Relaxed structures from a DFT study of an interstitial O2 molecule in amorphous In-Ga-Zn oxide (In:Ga:Zn = 3:1:1)

They can include metastable forms and reference structures, such as a clean host or a free molecule. Learned potentials proposed many of the starting structures, and made any amorphous part.

A periodic cell (Ga14In42O100Zn14, net moment 2 μB), relaxed in r2SCAN:
170
Lattice="13.0071 0 0 0 13.0071 0 0 0 13.0071" pbc="T T T"
O 11.864 0.705 0.006
O 3.148 5.791 0.048
O 2.294 8.5 0.044
O 3.662 11.237 0.239
O 8.186 8.311 0.312
O 10.334 5.739 0.521
Ga 4.998 5.975 0.546
O 6.419 10.356 0.488
Zn 11.536 10.341 0.641
Ga 1.812 6.852 0.725
Ga 11.639 7.073 0.652
O 6.914 5.477 0.758
Zn 8.432 10.268 0.754
O 9.069 0.764 0.853
Ga 8.1 2.264 0.902
In 3.244 3.422 0.906
In 12.563 2.367 1.011
O 1.174 3.734 0.985
In 1.86 10.318 0.991
O 5.375 7.667 1.273
O 1.586 12.58 1.269
Ga 3.263 0.353 1.374
O 6.325 2.246 1.519
O 12.049 8.689 1.545
Ga 5.035 10.916 1.478
O 4.481 4.76 2.008
In 7.431 7.277 1.999
O 11.598 11.756 2.111
Zn 10.045 0.017 2.269
O 8.624 3.424 2.297
O 4.764 12.621 2.275
O 11.751 3.67 2.384
In 6.546 4.2 2.396
O 8.881 11.241 2.394
In 10.1 5.013 2.477
O 1.806 6.664 2.531
O 3.425 1.94 2.568
O 11.915 6.396 2.702
In 0.44 4.969 2.872
O 1.153 10.109 2.887
O 4.319 10.065 2.917
O 0.279 1.544 3.067
O 9.08 6.715 3.094
In 0.425 12.193 3.162
In 5.529 1.388 3.278
Ga 12.271 8.121 3.296
In 3.536 5.86 3.51
O 6.34 6.047 3.48
O 7.463 8.992 3.517
Zn 10.554 10.911 3.572
O 10.305 1.141 3.836
Ga 2.011 1.758 3.803
O 2.124 4.177 3.806
O 2.254 12.889 3.91
In 7.596 11.281 4.037
O 7.268 0.424 4.102
In 5.488 8.738 4.177
Zn 2.145 9.01 4.183
O 10.96 9.149 4.184
In 8.621 2.402 4.296
In 11.819 2.642 4.266
O 6.538 3.16 4.292
In 3.91 11.707 4.388
O 9.986 4.077 4.509
O 3.664 7.778 4.472
In 9.173 8.106 4.609
O 0.346 8.156 4.85
O 12.208 11.737 4.843
O 12.625 4.575 5.025
O 5.808 10.698 5.118
O 4.744 0.606 5.155
O 9.325 11.518 5.176
In 6.309 5.188 5.349
O 4.216 5.233 5.381
O 2.712 10.401 5.424
Zn 10.794 12.998 5.503
O 1.894 2.131 5.599
Ga 10.941 5.151 5.697
O 10.481 6.922 5.807
In 12.433 9.931 5.778
In 2.029 4.322 5.92
O 6.118 7.432 5.899
O 11.819 1.713 6.128
In 6.803 0.774 6.197
O 8.661 1.721 6.288
O 1.958 6.342 6.547
O 8.586 9.002 6.472
In 3.95 7.034 6.578
In 3.591 1.432 6.736
Ga 0.56 7.414 6.822
O 7.074 4.362 7.013
Zn 5.522 10.669 7.088
Zn 0.385 1.901 7.2
Ga 7.262 7.921 7.245
O 3.541 3.546 7.302
O 0.714 9.166 7.27
O 11.012 9.992 7.31
In 9.103 11.136 7.255
O 10.477 4.455 7.355
O 7.038 12.071 7.422
In 2.412 10.434 7.468
O 10.538 12.75 7.537
O 0.791 3.934 7.639
O 5.529 1.632 7.666
In 10.291 1.919 7.662
In 10.3 7.961 7.684
O 4.072 11.914 7.695
O 3.74 8.802 7.764
O 0.906 11.856 7.971
O 8.468 6.846 8.1
O 12.264 6.829 8.053
O 2.038 1.424 8.217
O 5.048 6.167 8.244
Zn 12.003 11.605 8.244
In 5.422 3.942 8.265
O 6.341 9.187 8.272
In 12.105 4.562 8.639
In 8.502 4.824 8.557
O 12.069 2.347 8.905
In 2.231 3.346 9.041
In 5.592 12.943 8.983
O 9.346 3.002 9.148
O 8.815 10.776 9.315
In 4.795 7.877 9.379
In 1.901 12.854 9.534
O 10.335 8.404 9.744
Ga 7.217 10.063 9.711
O 6.907 4.061 9.797
O 4.15 3.398 9.901
O 11.963 11.104 10.118
O 3.017 6.916 10.176
O 5.931 11.254 10.203
In 12.135 7.439 10.33
O 3.877 0.182 10.373
O 2.178 10.901 10.418
O 6.412 1.215 10.456
In 8.261 2.03 10.544
O 11.901 5.394 10.511
Zn 10.252 10.358 10.548
O 0.797 8.613 10.578
O 9.915 0.765 10.824
O 1.752 4.219 10.832
O 7.31 8.587 10.782
In 11.823 1.626 10.865
O 8.912 5.652 10.933
Ga 0.432 10.397 10.852
O 0.68 0.656 10.971
In 3.67 5.158 11.072
O 4.313 9.079 11.126
Ga 2.523 8.308 11.223
In 4.119 11.223 11.215
In 4.717 1.969 11.385
In 9.138 7.659 11.482
In 7.055 4.873 11.709
O 5.512 6.433 11.671
Zn 10.402 4.712 11.867
Zn 0.305 4.62 11.993
O 11.112 8.011 12.125
O 11.799 3.319 12.179
O 8.22 3.156 12.309
O 7.333 12.505 12.25
O 4.857 3.859 12.423
In 6.051 8.528 12.46
O 9.954 10.847 12.52
Zn 10.057 12.817 12.483
O 0.257 10.776 12.665
Zn 0.517 12.774 12.658
O 6.389 12.957 12.849
O 3.42 1.499 12.953
O 0.232 6.326 12.981

A periodic cell (Ga14In42O100Zn14, net moment 2 μB), relaxed in HSE06:
170
Lattice="13.0071 0 0 0 13.0071 0 0 0 13.0071" pbc="T T T"
O 11.894 0.742 0.013
O 2.28 8.503 0.044
O 3.159 5.811 0.06
O 3.676 11.211 0.218
O 8.194 8.298 0.325
O 10.363 5.729 0.545
O 6.42 10.348 0.48
Ga 5.012 5.966 0.552
Ga 11.647 7.071 0.649
Zn 11.546 10.344 0.647
Ga 1.816 6.855 0.734
O 6.916 5.455 0.761
Zn 8.431 10.262 0.758
O 9.078 0.775 0.857
Ga 8.096 2.264 0.908
In 3.25 3.422 0.925
In 12.572 2.396 1.017
O 1.19 3.731 1.019
In 1.875 10.335 0.964
O 5.404 7.656 1.268
O 1.602 12.587 1.257
Ga 3.262 0.376 1.383
O 6.331 2.236 1.547
Ga 5.041 10.925 1.465
O 12.021 8.677 1.558
O 4.48 4.767 2.023
In 7.44 7.261 2.002
O 11.591 11.759 2.117
Zn 10.025 0.018 2.287
O 8.626 3.422 2.299
O 4.76 12.633 2.257
O 11.753 3.666 2.4
In 6.546 4.186 2.396
O 8.87 11.238 2.413
In 10.101 5.009 2.487
O 1.796 6.662 2.532
O 3.412 1.942 2.588
O 11.918 6.378 2.719
In 0.435 4.967 2.888
O 1.187 10.133 2.852
O 4.362 10.09 2.923
O 0.272 1.541 3.085
O 9.097 6.722 3.086
In 0.424 12.175 3.147
In 5.533 1.379 3.291
Ga 12.238 8.097 3.302
In 3.513 5.864 3.506
O 6.396 6.011 3.479
O 7.46 8.974 3.53
Zn 10.547 10.892 3.566
Ga 1.999 1.721 3.815
O 2.109 4.221 3.836
O 10.294 1.144 3.851
O 2.241 12.867 3.909
O 7.251 0.406 4.126
In 7.603 11.279 4.058
In 5.492 8.759 4.186
Zn 2.141 9.021 4.169
O 10.932 9.129 4.185
In 8.616 2.406 4.304
In 11.809 2.637 4.273
O 6.539 3.144 4.288
O 3.679 7.782 4.444
In 3.918 11.712 4.374
O 9.973 4.072 4.513
In 9.152 8.089 4.617
O 0.334 8.175 4.829
O 12.211 11.711 4.831
O 12.596 4.555 5.038
O 5.826 10.704 5.119
O 4.725 0.605 5.154
O 9.324 11.503 5.189
In 6.289 5.179 5.334
O 4.212 5.248 5.366
O 2.758 10.394 5.41
Zn 10.807 12.984 5.499
O 1.91 2.145 5.598
Ga 10.922 5.145 5.701
O 10.457 6.913 5.813
In 12.392 9.907 5.761
In 2.029 4.335 5.93
O 6.111 7.434 5.889
O 11.816 1.713 6.137
In 6.807 0.775 6.208
O 8.658 1.716 6.281
O 1.953 6.355 6.528
In 3.946 7.043 6.546
O 8.573 8.981 6.483
In 3.601 1.475 6.729
Ga 0.569 7.432 6.83
O 7.034 4.363 6.997
Zn 5.546 10.692 7.089
Zn 0.388 1.926 7.202
O 0.712 9.19 7.23
O 3.546 3.569 7.306
Ga 7.242 7.906 7.252
O 11.001 9.97 7.304
In 9.11 11.128 7.259
O 10.469 4.483 7.375
In 2.417 10.443 7.433
O 7.048 12.082 7.429
O 10.549 12.731 7.534
O 5.517 1.615 7.657
In 10.288 1.881 7.662
O 0.802 3.945 7.654
In 10.275 7.945 7.684
O 4.082 11.877 7.727
O 3.687 8.777 7.751
O 12.267 6.848 8.042
O 0.929 11.853 7.98
O 8.452 6.823 8.092
O 2.054 1.438 8.217
O 5.034 6.196 8.219
Zn 12.023 11.574 8.242
In 5.41 3.997 8.28
O 6.32 9.168 8.284
In 8.484 4.796 8.505
In 12.107 4.575 8.624
O 12.037 2.377 8.91
In 2.247 3.354 9.041
In 5.577 12.95 8.988
O 9.253 2.946 9.076
In 4.735 7.887 9.348
O 8.802 10.761 9.303
In 1.913 12.859 9.526
O 10.327 8.387 9.739
Ga 7.201 10.059 9.71
O 6.9 4.132 9.787
O 4.158 3.417 9.902
O 11.967 11.062 10.108
O 3.019 6.899 10.199
O 5.922 11.258 10.195
In 12.13 7.456 10.313
O 3.875 0.184 10.379
O 6.399 1.237 10.449
O 2.172 10.923 10.44
O 11.931 5.414 10.487
Zn 10.241 10.361 10.544
In 8.261 2.014 10.55
O 0.801 8.609 10.579
O 9.939 0.8 10.84
O 1.774 4.207 10.83
O 7.339 8.62 10.816
O 0.662 0.639 10.941
In 11.842 1.651 10.869
Ga 0.44 10.393 10.855
O 8.931 5.662 10.977
In 3.673 5.154 11.101
O 4.31 9.066 11.109
Ga 2.522 8.293 11.235
In 4.114 11.212 11.198
In 4.707 1.981 11.381
In 9.141 7.663 11.493
In 7.08 4.889 11.707
O 5.525 6.419 11.689
Zn 10.448 4.753 11.87
Zn 0.325 4.641 11.974
O 11.116 7.989 12.113
O 11.827 3.336 12.171
O 7.357 12.483 12.219
O 8.162 3.128 12.3
O 4.822 3.85 12.437
In 6.06 8.517 12.46
O 9.962 10.857 12.525
Zn 10.084 12.837 12.494
Zn 0.524 12.783 12.649
O 0.261 10.78 12.664
O 6.446 12.946 12.824
O 3.435 1.511 12.963
O 0.242 6.325 12.992

A periodic cell (Ga14In42O100Zn14, charge -1, net moment 1 μB), relaxed in r2SCAN:
170
Lattice="13.0071 0 0 0 13.0071 0 0 0 13.0071" pbc="T T T"
O 3.13 5.763 0.004
O 8.155 8.333 0.294
O 3.625 11.305 0.284
O 6.37 10.419 0.36
O 10.344 5.693 0.479
Ga 4.991 5.942 0.495
Ga 1.825 6.908 0.603
Ga 11.63 7.047 0.637
Zn 11.513 10.319 0.607
O 6.92 5.471 0.722
Zn 8.361 10.343 0.67
O 9.27 0.875 0.838
Ga 7.965 2.103 0.814
In 3.21 3.447 0.872
O 1.126 3.751 0.935
In 12.525 2.35 0.975
In 1.839 10.321 0.951
O 5.367 7.639 1.243
Ga 3.27 0.348 1.273
O 1.571 12.589 1.278
O 6.236 2.242 1.508
O 12.057 8.68 1.51
Ga 5.053 10.958 1.455
O 4.472 4.759 1.986
In 7.42 7.265 1.968
O 11.574 11.724 2.094
O 8.573 3.346 2.231
O 4.728 12.631 2.286
Zn 10.035 13.004 2.284
O 11.732 3.652 2.354
In 6.548 4.182 2.353
In 10.048 4.949 2.415
O 1.798 6.702 2.422
O 8.838 11.255 2.353
O 3.378 1.927 2.533
O 11.896 6.38 2.64
In 0.431 4.98 2.789
O 1.156 10.097 2.856
O 4.378 10.057 2.884
O 0.254 1.522 3.034
O 9.099 6.703 3.025
In 0.403 12.163 3.135
Ga 12.268 8.097 3.247
In 5.477 1.398 3.27
In 3.505 5.879 3.458
O 6.374 6.02 3.459
O 7.463 8.971 3.5
Zn 10.521 10.879 3.539
O 10.314 1.122 3.838
Ga 1.987 1.685 3.766
O 2.098 4.244 3.765
In 7.575 11.269 4.015
O 2.2 12.843 3.968
O 7.248 0.415 4.057
Zn 2.133 8.978 4.135
O 10.952 9.12 4.145
In 8.607 2.375 4.231
In 11.82 2.639 4.242
In 5.491 8.721 4.17
O 6.513 3.138 4.269
In 3.905 11.686 4.339
O 3.661 7.767 4.444
O 9.953 4.064 4.465
In 9.169 8.063 4.572
O 0.339 8.113 4.793
O 12.207 11.711 4.831
O 12.596 4.567 4.994
O 4.717 0.576 5.119
O 5.804 10.677 5.108
O 9.324 11.499 5.127
In 6.289 5.145 5.316
O 4.199 5.222 5.335
O 2.726 10.362 5.372
O 1.886 2.144 5.543
Zn 10.808 12.99 5.48
Ga 10.913 5.12 5.669
In 12.418 9.887 5.73
O 10.463 6.892 5.784
In 2.029 4.31 5.883
O 6.113 7.405 5.888
In 6.8 0.779 6.148
O 11.821 1.71 6.109
O 8.663 1.71 6.236
O 8.599 8.983 6.432
O 1.956 6.322 6.519
In 3.95 7.003 6.565
In 3.562 1.414 6.689
Ga 0.54 7.37 6.772
O 7.048 4.346 6.989
Zn 5.52 10.65 7.078
Zn 0.368 1.902 7.2
Ga 7.279 7.908 7.211
O 0.721 9.123 7.194
In 9.111 11.123 7.204
O 3.523 3.521 7.283
O 10.468 4.409 7.333
O 11.025 9.972 7.282
In 2.431 10.369 7.405
O 7.048 12.064 7.354
O 10.554 12.736 7.499
O 5.499 1.626 7.577
In 10.274 1.927 7.63
O 0.796 3.902 7.612
In 10.309 7.938 7.672
O 3.795 8.801 7.715
O 4.056 11.894 7.683
O 12.254 6.79 8.001
O 8.477 6.827 8.07
O 0.948 11.707 8.093
O 2.02 1.357 8.186
O 6.371 9.173 8.248
Zn 12.001 11.58 8.231
In 5.4 3.907 8.261
O 4.966 6.138 8.258
In 8.479 4.798 8.54
In 12.118 4.562 8.606
O 12.056 2.337 8.885
In 5.612 12.957 8.919
In 2.234 3.286 9.028
O 9.277 2.948 9.127
O 8.862 10.738 9.249
In 4.833 7.888 9.373
In 2.037 12.75 9.52
O 6.852 4.188 9.744
O 10.355 8.378 9.731
Ga 7.263 10.05 9.68
O 4.125 3.386 9.921
O 11.938 11.162 10.12
O 6.064 11.318 10.139
O 6.409 1.361 10.228
O 3.034 7.097 10.21
O 3.923 0.154 10.35
In 12.145 7.421 10.366
O 11.869 5.385 10.475
O 0.733 8.661 10.513
Zn 10.26 10.331 10.524
In 8.308 1.896 10.57
O 2.29 10.721 10.609
O 1.71 4.34 10.71
O 7.345 8.575 10.749
O 9.971 0.681 10.783
In 11.878 1.558 10.825
Ga 0.413 10.441 10.829
O 0.741 0.568 10.894
O 8.91 5.625 10.927
In 3.644 5.237 10.993
Ga 2.554 8.639 11.095
O 4.465 9.181 11.102
In 4.785 1.95 11.434
In 4.391 11.328 11.356
In 9.127 7.631 11.472
O 5.507 6.437 11.632
In 7.038 4.836 11.682
Zn 10.408 4.677 11.817
Zn 0.308 4.611 11.97
O 11.814 3.286 12.115
O 11.076 8.01 12.133
O 8.146 3.092 12.271
O 4.859 3.889 12.406
In 6.059 8.507 12.433
O 5.709 0.133 12.522
O 9.932 10.832 12.489
Zn 10.08 12.79 12.479
Zn 0.589 12.776 12.625
O 7.006 0.17 12.749
O 0.221 10.786 12.651
O 11.925 0.679 12.938
O 3.273 1.554 12.888
O 0.225 6.358 12.899
O 2.322 8.56 12.958

A periodic cell (Ga14In42O100Zn14, charge -1, net moment 1 μB), relaxed in HSE06:
170
Lattice="13.0071 0 0 0 13.0071 0 0 0 13.0071" pbc="T T T"
O 3.145 5.769 0.022
O 8.16 8.318 0.3
O 3.634 11.268 0.261
O 6.376 10.401 0.37
O 10.373 5.679 0.502
Ga 5.009 5.936 0.507
Ga 1.832 6.902 0.614
Ga 11.637 7.043 0.634
Zn 11.518 10.324 0.614
O 6.923 5.449 0.727
Zn 8.36 10.338 0.676
O 9.235 0.849 0.845
Ga 7.974 2.115 0.82
In 3.22 3.454 0.885
In 1.854 10.331 0.929
In 12.542 2.383 0.978
O 1.146 3.751 0.975
O 5.396 7.63 1.24
Ga 3.26 0.382 1.289
O 1.582 12.593 1.266
Ga 5.056 10.976 1.437
O 6.253 2.232 1.532
O 12.021 8.668 1.522
O 4.477 4.766 2.003
In 7.433 7.252 1.968
O 11.575 11.728 2.103
O 8.582 3.345 2.234
Zn 10.034 0.003 2.289
O 4.717 12.649 2.265
O 11.736 3.649 2.368
In 6.553 4.169 2.355
In 10.054 4.948 2.427
O 1.797 6.694 2.426
O 8.838 11.243 2.375
O 3.37 1.935 2.551
O 11.907 6.365 2.655
In 0.432 4.977 2.798
O 1.185 10.115 2.825
O 4.42 10.091 2.89
O 9.119 6.711 3.014
O 0.253 1.525 3.052
In 0.409 12.149 3.124
In 5.486 1.388 3.278
Ga 12.239 8.077 3.254
In 3.488 5.881 3.458
O 6.439 5.981 3.459
O 7.463 8.95 3.511
Zn 10.518 10.861 3.534
O 10.308 1.126 3.848
Ga 1.981 1.666 3.779
O 2.083 4.281 3.8
In 7.589 11.272 4.033
O 2.194 12.831 3.96
O 7.236 0.402 4.081
Zn 2.134 8.991 4.127
In 8.607 2.377 4.238
In 11.815 2.634 4.248
In 5.495 8.747 4.173
O 10.931 9.104 4.15
O 6.519 3.123 4.266
In 3.913 11.697 4.327
O 3.679 7.772 4.417
O 9.943 4.06 4.466
In 9.151 8.049 4.576
O 0.33 8.135 4.778
O 12.217 11.689 4.821
O 12.571 4.547 5.008
O 4.7 0.58 5.114
O 5.83 10.686 5.104
O 9.328 11.488 5.143
In 6.274 5.135 5.302
O 4.201 5.238 5.323
O 2.772 10.36 5.362
O 1.905 2.156 5.546
Zn 10.825 12.977 5.477
Ga 10.898 5.115 5.669
In 12.386 9.87 5.717
O 10.438 6.883 5.785
In 2.031 4.322 5.896
O 6.107 7.411 5.876
O 11.821 1.71 6.116
In 6.808 0.783 6.159
O 8.662 1.712 6.232
O 8.591 8.965 6.44
O 1.956 6.336 6.502
In 3.952 7.012 6.538
In 3.574 1.451 6.685
Ga 0.554 7.392 6.781
O 7.014 4.348 6.977
Zn 5.556 10.682 7.072
Zn 0.372 1.926 7.207
Ga 7.262 7.896 7.213
O 0.725 9.15 7.159
In 9.121 11.119 7.21
O 3.533 3.543 7.285
O 10.462 4.432 7.345
O 11.018 9.953 7.275
In 2.443 10.383 7.38
O 7.065 12.08 7.36
O 10.567 12.722 7.498
O 5.493 1.613 7.569
In 10.275 1.896 7.63
O 0.809 3.917 7.63
In 10.286 7.925 7.665
O 3.738 8.771 7.712
O 4.074 11.867 7.694
O 12.256 6.808 7.984
O 8.463 6.806 8.057
O 0.973 11.713 8.091
O 2.038 1.377 8.19
O 4.968 6.165 8.233
Zn 12.021 11.552 8.229
In 5.394 3.956 8.274
O 6.35 9.158 8.252
In 8.467 4.774 8.489
In 12.117 4.572 8.588
O 12.034 2.36 8.889
In 5.593 12.963 8.924
In 2.257 3.301 9.027
O 9.22 2.912 9.07
O 8.843 10.729 9.241
In 4.781 7.897 9.345
In 2.022 12.766 9.519
O 6.863 4.228 9.736
O 10.34 8.364 9.72
Ga 7.241 10.049 9.677
O 4.141 3.405 9.92
O 11.945 11.111 10.106
O 6.036 11.315 10.124
O 6.394 1.365 10.224
O 3.039 7.072 10.234
O 3.901 0.15 10.346
In 12.128 7.436 10.34
O 11.897 5.401 10.449
O 0.733 8.642 10.521
Zn 10.246 10.335 10.516
In 8.292 1.902 10.557
O 2.284 10.71 10.611
O 1.743 4.315 10.723
O 9.976 0.728 10.795
In 11.881 1.587 10.832
O 7.364 8.606 10.777
Ga 0.42 10.423 10.834
O 0.703 0.545 10.879
In 3.656 5.227 11.027
O 8.921 5.637 10.967
Ga 2.551 8.614 11.107
O 4.464 9.161 11.092
In 4.361 11.312 11.329
In 4.778 1.947 11.436
In 9.123 7.637 11.479
In 7.059 4.848 11.681
O 5.519 6.417 11.653
Zn 10.442 4.713 11.821
Zn 0.323 4.636 11.942
O 11.842 3.306 12.109
O 11.078 7.98 12.117
O 8.11 3.073 12.259
O 4.838 3.871 12.418
In 6.063 8.502 12.434
O 5.686 0.12 12.502
O 9.936 10.842 12.49
Zn 10.074 12.809 12.474
Zn 0.565 12.777 12.629
O 6.962 0.155 12.73
O 0.225 10.785 12.651
O 3.276 1.57 12.899
O 0.235 6.349 12.92
O 11.931 0.724 12.955
O 2.306 8.554 12.961

A periodic cell (Ga14In42O100Zn14, charge -2), relaxed in r2SCAN:
170
Lattice="13.0071 0 0 0 13.0071 0 0 0 13.0071" pbc="T T T"
O 8.165 8.329 0.311
O 3.624 10.851 0.3
O 6.373 10.439 0.425
O 10.335 5.705 0.478
Ga 5.007 5.963 0.451
Ga 1.815 6.833 0.568
Ga 11.624 7.053 0.605
Zn 11.431 10.346 0.612
O 6.92 5.478 0.744
Zn 8.34 10.332 0.715
O 8.923 0.668 0.802
In 3.188 3.584 0.82
Ga 8.097 2.258 0.85
In 12.578 2.407 0.94
In 1.781 10.232 0.939
O 4.795 0.002 0.978
O 1.12 3.832 0.992
Ga 3.017 0.596 1.059
O 1.527 12.551 1.126
O 5.34 7.656 1.181
O 6.339 2.289 1.497
O 11.957 8.691 1.468
Ga 5.008 10.926 1.56
O 4.479 4.787 1.95
In 7.389 7.289 1.967
O 11.585 11.762 2.078
Zn 10.015 0.026 2.212
O 8.652 3.417 2.228
O 3.442 1.893 2.431
O 11.77 3.663 2.354
In 6.53 4.22 2.389
In 10.111 5.002 2.438
O 1.865 6.691 2.392
O 8.892 11.231 2.36
O 11.94 6.434 2.64
In 0.47 5.016 2.841
O 0.997 9.996 2.828
O 4.145 9.916 2.927
In 5.6 1.116 3.045
O 0.35 1.5 3.016
O 5.676 11.986 2.989
O 8.992 6.629 3.105
In 0.438 12.156 3.099
Ga 12.351 8.191 3.205
In 3.59 5.906 3.486
O 6.157 6.189 3.458
O 7.461 8.977 3.479
Zn 10.506 10.914 3.539
Ga 2.104 1.612 3.733
O 2.388 12.762 3.693
O 10.351 1.147 3.778
O 2.173 4.267 3.773
In 7.48 11.335 3.929
Zn 2.248 9.056 4.047
O 7.412 0.628 4.103
O 11 9.162 4.131
In 11.88 2.63 4.211
In 5.496 8.647 4.171
In 8.649 2.443 4.265
O 6.652 3.348 4.288
O 10.031 4.077 4.458
In 9.207 8.114 4.534
In 4.019 11.602 4.461
O 3.639 7.758 4.551
O 0.373 8.112 4.803
O 12.243 11.752 4.812
O 12.652 4.581 4.967
O 4.79 0.616 5.067
O 9.252 11.536 5.094
O 5.79 10.492 5.246
In 6.327 5.212 5.327
O 4.227 5.22 5.393
O 2.527 10.479 5.364
Zn 10.795 13.004 5.437
O 1.98 2.057 5.5
Ga 10.971 5.147 5.648
O 10.481 6.91 5.749
In 12.512 9.928 5.71
In 2.128 4.277 5.874
O 6.133 7.368 5.96
O 11.861 1.703 6.072
In 6.846 0.811 6.151
O 8.694 1.794 6.296
O 8.634 8.984 6.423
O 1.975 6.284 6.587
In 3.952 6.991 6.629
In 3.62 1.322 6.705
Ga 0.566 7.372 6.712
O 7.064 4.426 7.044
Zn 0.405 1.869 7.16
Ga 7.333 7.915 7.222
O 0.732 9.109 7.222
O 11.046 10.005 7.22
Zn 5.487 10.571 7.151
In 9.093 11.141 7.165
O 3.567 3.448 7.278
O 10.523 4.413 7.294
In 2.414 10.389 7.413
O 7.038 12.08 7.359
O 10.549 12.757 7.46
O 5.562 1.627 7.624
In 10.325 1.961 7.615
O 0.834 3.861 7.554
In 10.352 7.967 7.626
O 4.046 11.958 7.578
O 3.859 8.872 7.699
O 12.272 6.787 7.956
O 8.531 6.837 8.081
O 0.919 11.72 8.085
O 2.02 1.334 8.174
Zn 11.973 11.586 8.208
In 5.429 3.884 8.257
O 6.414 9.137 8.291
O 4.918 6.1 8.363
In 12.173 4.567 8.56
In 8.528 4.821 8.557
O 12.102 2.337 8.861
In 5.609 12.943 8.933
In 2.253 3.257 9.002
O 9.422 3.031 9.167
O 8.854 10.773 9.227
In 4.855 7.918 9.399
In 1.944 12.766 9.557
O 10.349 8.403 9.69
Ga 7.267 10.086 9.696
O 6.935 3.987 9.771
O 4.138 3.384 9.914
O 11.909 11.168 10.099
O 5.985 11.28 10.125
O 3.021 7.132 10.172
O 3.859 0.161 10.276
In 12.128 7.422 10.306
O 6.414 1.185 10.426
O 11.826 5.385 10.422
O 0.717 8.66 10.441
In 8.227 2.042 10.476
Zn 10.241 10.323 10.502
O 1.7 4.398 10.618
O 2.24 10.745 10.622
O 9.878 0.757 10.759
In 11.788 1.602 10.803
O 7.353 8.63 10.789
Ga 0.371 10.418 10.809
O 0.602 0.543 10.908
In 3.667 5.27 10.897
O 8.857 5.649 10.911
Ga 2.537 8.658 11.078
O 4.442 9.199 11.082
In 4.354 11.39 11.441
In 4.715 1.921 11.452
In 9.108 7.646 11.472
O 5.52 6.439 11.584
In 7.005 4.815 11.689
Zn 0.268 4.654 11.848
Zn 10.342 4.668 11.818
O 11.818 3.321 12.094
O 11.07 7.985 12.08
O 8.291 3.16 12.266
O 4.953 3.888 12.369
In 6.028 8.598 12.44
Zn 9.931 12.81 12.406
O 9.88 10.847 12.457
O 5.267 0.096 12.607
O 0.142 10.726 12.637
Zn 0.331 12.701 12.609
O 2.953 1.824 12.701
O 3.142 5.721 12.938
O 0.201 6.33 12.871
O 2.198 8.479 12.899
O 11.771 0.753 12.988
